Relaxed structures from a DFT study of CHCHCHCO adsorbed on Cu(111)

They can include metastable forms and reference structures, such as a clean host or a free molecule. Learned potentials proposed many of the starting structures, and made any amorphous part.

A slab (C4Cu64H3O), relaxed in rev-vdW-DF2 with the first 32 atoms held:
72
Lattice="10.2041 0 0 -5.102 8.837 0 0 0 22.5" pbc="T T F"
Cu 1.276 0.736 6
Cu 3.826 0.736 6
Cu 6.378 0.736 6
Cu 8.929 0.736 6
Cu 0 2.946 6
Cu 2.551 2.946 6
Cu 5.102 2.946 6
Cu 7.653 2.946 6
Cu -1.276 5.155 6
Cu 1.275 5.155 6
Cu 3.826 5.155 6
Cu 6.378 5.155 6
Cu -2.551 7.364 6
Cu 0 7.364 6
Cu 2.551 7.364 6
Cu 5.102 7.364 6
Cu 0 0 8.083
Cu 2.551 0 8.083
Cu 5.102 0 8.083
Cu 7.653 0 8.083
Cu -1.276 2.209 8.083
Cu 1.275 2.209 8.083
Cu 3.826 2.209 8.083
Cu 6.378 2.209 8.083
Cu -2.551 4.418 8.083
Cu 0 4.418 8.083
Cu 2.551 4.418 8.083
Cu 5.102 4.418 8.083
Cu -3.827 6.628 8.083
Cu -1.276 6.628 8.083
Cu 1.276 6.628 8.083
Cu 3.826 6.628 8.083
Cu -0.031 1.489 10.139
Cu 2.524 1.483 10.138
Cu 5.082 1.493 10.134
Cu 7.63 1.483 10.131
Cu 1.242 3.689 10.138
Cu -2.571 5.907 10.142
Cu -0.036 5.909 10.147
Cu -1.307 8.116 10.142
Cu -1.309 3.724 10.183
Cu 3.799 3.712 10.178
Cu 6.355 3.714 10.157
Cu 2.539 5.897 10.166
Cu 5.068 5.901 10.151
Cu -3.832 8.096 10.175
Cu 1.232 8.11 10.153
Cu 3.82 8.107 10.156
Cu 8.895 0.749 12.205
Cu 1.232 0.77 12.201
Cu 3.79 0.791 12.189
Cu 6.347 0.762 12.201
Cu 2.492 2.943 12.204
Cu 5.075 2.933 12.189
Cu 7.611 2.941 12.196
Cu -0.048 2.954 12.21
Cu 1.226 5.146 12.166
Cu 6.343 5.177 12.198
Cu -0.034 7.413 12.223
Cu 2.497 7.405 12.172
Cu 5.105 7.395 12.241
Cu -1.319 5.147 12.327
Cu 3.722 5.147 12.291
Cu -2.544 7.423 12.276
C -1.405 6.565 13.761
C 5.656 5.857 13.929
O 4.411 5.615 14.143
H -0.404 6.878 14.138
C -2.293 6.523 14.859
C 6.55 6.197 14.961
H -1.844 6.793 15.825
H 6.114 6.181 15.967

A slab (C4Cu64H3O), relaxed in rev-vdW-DF2 with the first 32 atoms held:
72
Lattice="10.2041 0 0 -5.102 8.837 0 0 0 22.5" pbc="T T F"
Cu 1.276 0.736 6
Cu 3.826 0.736 6
Cu 6.378 0.736 6
Cu 8.929 0.736 6
Cu 0 2.946 6
Cu 2.551 2.946 6
Cu 5.102 2.946 6
Cu 7.653 2.946 6
Cu -1.276 5.155 6
Cu 1.275 5.155 6
Cu 3.826 5.155 6
Cu 6.378 5.155 6
Cu -2.551 7.364 6
Cu 0 7.364 6
Cu 2.551 7.364 6
Cu 5.102 7.364 6
Cu 0 0 8.083
Cu 2.551 0 8.083
Cu 5.102 0 8.083
Cu 7.653 0 8.083
Cu -1.276 2.209 8.083
Cu 1.275 2.209 8.083
Cu 3.826 2.209 8.083
Cu 6.378 2.209 8.083
Cu -2.551 4.418 8.083
Cu 0 4.418 8.083
Cu 2.551 4.418 8.083
Cu 5.102 4.418 8.083
Cu -3.827 6.628 8.083
Cu -1.276 6.628 8.083
Cu 1.276 6.628 8.083
Cu 3.826 6.628 8.083
Cu -0.024 1.482 10.147
Cu 2.523 1.489 10.141
Cu 7.62 1.488 10.136
Cu 6.349 3.704 10.132
Cu 2.534 5.902 10.143
Cu 5.077 5.902 10.134
Cu 3.801 8.116 10.14
Cu 5.057 1.487 10.159
Cu -1.29 3.685 10.153
Cu 1.251 3.682 10.152
Cu 3.775 3.684 10.182
Cu -2.584 5.931 10.163
Cu -0.028 5.916 10.164
Cu -3.852 8.139 10.177
Cu -1.296 8.108 10.151
Cu 1.23 8.106 10.178
Cu 3.794 0.749 12.205
Cu 8.864 0.736 12.189
Cu 6.36 0.775 12.19
Cu -0.065 2.955 12.234
Cu 5.084 2.974 12.197
Cu 7.604 2.969 12.203
Cu -1.326 5.148 12.173
Cu 1.276 5.17 12.165
Cu 3.812 5.173 12.21
Cu 6.343 5.184 12.205
Cu -2.617 7.424 12.25
Cu 2.547 7.373 12.207
Cu 5.056 7.372 12.195
Cu 1.188 0.773 12.269
Cu 2.539 2.974 12.32
Cu 0.027 7.327 12.285
C 1.382 2.175 13.763
C -1.615 8.571 13.905
H 0.601 2.872 14.146
O -0.779 7.612 14.122
C 1.865 1.422 14.857
C 2.814 0.393 14.95
H 1.421 1.683 15.827
H 3.084 0.051 15.956

A slab (C4Cu64H3O), relaxed in rev-vdW-DF2 with the first 32 atoms held:
72
Lattice="10.2041 0 0 -5.102 8.837 0 0 0 22.5" pbc="T T F"
Cu 1.276 0.736 6
Cu 3.826 0.736 6
Cu 6.378 0.736 6
Cu 8.929 0.736 6
Cu 0 2.946 6
Cu 2.551 2.946 6
Cu 5.102 2.946 6
Cu 7.653 2.946 6
Cu -1.276 5.155 6
Cu 1.275 5.155 6
Cu 3.826 5.155 6
Cu 6.378 5.155 6
Cu -2.551 7.364 6
Cu 0 7.364 6
Cu 2.551 7.364 6
Cu 5.102 7.364 6
Cu 0 0 8.083
Cu 2.551 0 8.083
Cu 5.102 0 8.083
Cu 7.653 0 8.083
Cu -1.276 2.209 8.083
Cu 1.275 2.209 8.083
Cu 3.826 2.209 8.083
Cu 6.378 2.209 8.083
Cu -2.551 4.418 8.083
Cu 0 4.418 8.083
Cu 2.551 4.418 8.083
Cu 5.102 4.418 8.083
Cu -3.827 6.628 8.083
Cu -1.276 6.628 8.083
Cu 1.276 6.628 8.083
Cu 3.826 6.628 8.083
Cu -0.03 1.492 10.143
Cu 2.522 1.487 10.143
Cu 1.245 3.706 10.129
Cu -0.034 5.913 10.133
Cu 5.077 5.904 10.148
Cu -3.855 8.116 10.149
Cu -1.303 8.116 10.135
Cu 1.242 8.117 10.129
Cu 3.793 8.117 10.136
Cu 5.067 1.516 10.172
Cu 7.619 1.51 10.16
Cu -1.325 3.696 10.165
Cu 3.811 3.696 10.154
Cu 6.349 3.703 10.212
Cu -2.611 5.907 10.177
Cu 2.533 5.904 10.154
Cu 3.775 0.745 12.203
Cu 6.331 0.721 12.166
Cu 8.905 0.744 12.188
Cu 1.24 0.766 12.218
Cu -0.016 2.97 12.188
Cu 2.478 2.957 12.178
Cu -1.303 5.202 12.176
Cu 1.23 5.183 12.198
Cu 3.767 5.192 12.201
Cu -2.58 7.416 12.204
Cu -0.038 7.386 12.21
Cu 2.509 7.393 12.201
Cu 5.061 7.435 12.188
Cu 5.019 2.924 12.291
Cu 7.665 2.937 12.289
Cu 6.345 5.263 12.322
C 5.269 4.461 13.77
H 4.319 4.858 14.195
C 5.646 3.293 14.424
C 7.049 2.786 14.452
H 7.239 1.736 14.708
C 7.994 3.643 14.895
H 4.981 2.81 15.154
O -1.408 4.383 15.285

A slab (C4Cu64H3O), relaxed in rev-vdW-DF2 with the first 32 atoms held:
72
Lattice="10.2041 0 0 -5.102 8.837 0 0 0 22.5" pbc="T T F"
Cu 1.276 0.736 6
Cu 3.826 0.736 6
Cu 6.378 0.736 6
Cu 8.929 0.736 6
Cu 0 2.946 6
Cu 2.551 2.946 6
Cu 5.102 2.946 6
Cu 7.653 2.946 6
Cu -1.276 5.155 6
Cu 1.275 5.155 6
Cu 3.826 5.155 6
Cu 6.378 5.155 6
Cu -2.551 7.364 6
Cu 0 7.364 6
Cu 2.551 7.364 6
Cu 5.102 7.364 6
Cu 0 0 8.083
Cu 2.551 0 8.083
Cu 5.102 0 8.083
Cu 7.653 0 8.083
Cu -1.276 2.209 8.083
Cu 1.275 2.209 8.083
Cu 3.826 2.209 8.083
Cu 6.378 2.209 8.083
Cu -2.551 4.418 8.083
Cu 0 4.418 8.083
Cu 2.551 4.418 8.083
Cu 5.102 4.418 8.083
Cu -3.827 6.628 8.083
Cu -1.276 6.628 8.083
Cu 1.276 6.628 8.083
Cu 3.826 6.628 8.083
Cu 2.521 1.492 10.14
Cu 7.639 1.478 10.145
Cu 1.245 3.706 10.132
Cu -2.574 5.903 10.143
Cu -0.031 5.905 10.141
Cu -1.301 8.119 10.137
Cu 3.787 8.112 10.147
Cu -0.039 1.485 10.164
Cu 5.084 1.499 10.163
Cu -1.318 3.691 10.164
Cu 3.814 3.689 10.164
Cu 6.348 3.681 10.168
Cu 2.506 5.928 10.157
Cu 5.066 5.916 10.153
Cu -3.861 8.114 10.155
Cu 1.254 8.12 10.175
Cu 3.774 0.737 12.18
Cu 1.272 0.772 12.202
Cu 6.348 0.761 12.214
Cu 7.659 2.914 12.246
Cu -0.022 2.975 12.197
Cu 2.484 2.971 12.197
Cu -1.317 5.165 12.207
Cu 1.218 5.179 12.203
Cu 3.76 5.176 12.17
Cu 6.355 5.2 12.17
Cu -2.575 7.378 12.207
Cu -0.051 7.375 12.195
Cu 5.087 7.396 12.231
Cu 8.952 0.726 12.27
Cu 5.004 3.017 12.282
Cu 2.501 7.372 12.323
C 3.635 8.165 13.78
C 6.65 1.798 13.905
O 5.804 2.75 14.121
H 4.406 7.46 14.167
C 8.284 0.118 14.857
C 7.337 1.153 14.946
H 3.646 8.72 15.825
H 7.086 1.514 15.951

A slab (C4Cu64H3O), relaxed in rev-vdW-DF2 with the first 32 atoms held:
72
Lattice="10.2041 0 0 -5.102 8.837 0 0 0 22.5" pbc="T T F"
Cu 1.276 0.736 6
Cu 3.826 0.736 6
Cu 6.378 0.736 6
Cu 8.929 0.736 6
Cu 0 2.946 6
Cu 2.551 2.946 6
Cu 5.102 2.946 6
Cu 7.653 2.946 6
Cu -1.276 5.155 6
Cu 1.275 5.155 6
Cu 3.826 5.155 6
Cu 6.378 5.155 6
Cu -2.551 7.364 6
Cu 0 7.364 6
Cu 2.551 7.364 6
Cu 5.102 7.364 6
Cu 0 0 8.083
Cu 2.551 0 8.083
Cu 5.102 0 8.083
Cu 7.653 0 8.083
Cu -1.276 2.209 8.083
Cu 1.275 2.209 8.083
Cu 3.826 2.209 8.083
Cu 6.378 2.209 8.083
Cu -2.551 4.418 8.083
Cu 0 4.418 8.083
Cu 2.551 4.418 8.083
Cu 5.102 4.418 8.083
Cu -3.827 6.628 8.083
Cu -1.276 6.628 8.083
Cu 1.276 6.628 8.083
Cu 3.826 6.628 8.083
Cu 2.529 1.495 10.146
Cu 5.068 1.483 10.143
Cu 7.628 1.487 10.137
Cu -1.306 3.702 10.137
Cu -0.034 5.9 10.14
Cu 2.516 5.897 10.141
Cu 1.242 8.109 10.136
Cu -0.011 1.477 10.154
Cu 1.271 3.676 10.184
Cu 3.798 3.687 10.156
Cu 6.329 3.685 10.153
Cu -2.582 5.923 10.155
Cu 5.071 5.92 10.172
Cu -3.864 8.109 10.154
Cu -1.315 8.14 10.176
Cu 3.812 8.105 10.176
Cu 6.365 0.734 12.181
Cu 1.257 0.766 12.198
Cu 8.874 0.773 12.191
Cu -0.057 2.97 12.202
Cu 5.093 2.95 12.23
Cu 7.622 2.965 12.198
Cu 6.347 5.146 12.174
Cu -1.318 5.178 12.206
Cu 1.222 5.173 12.21
Cu 3.761 5.175 12.175
Cu -2.574 7.4 12.228
Cu -0.034 7.372 12.197
Cu 2.485 7.37 12.202
Cu 3.831 0.767 12.286
Cu 2.498 2.986 12.339
Cu 5.012 7.332 12.293
C 3.667 2.178 13.772
C -3.658 8.717 13.955
H 4.471 2.86 14.136
O 5.711 7.764 14.149
C 3.153 1.476 14.886
C 2.167 0.487 14.997
H 3.606 1.744 15.85
H 1.913 0.136 16.004
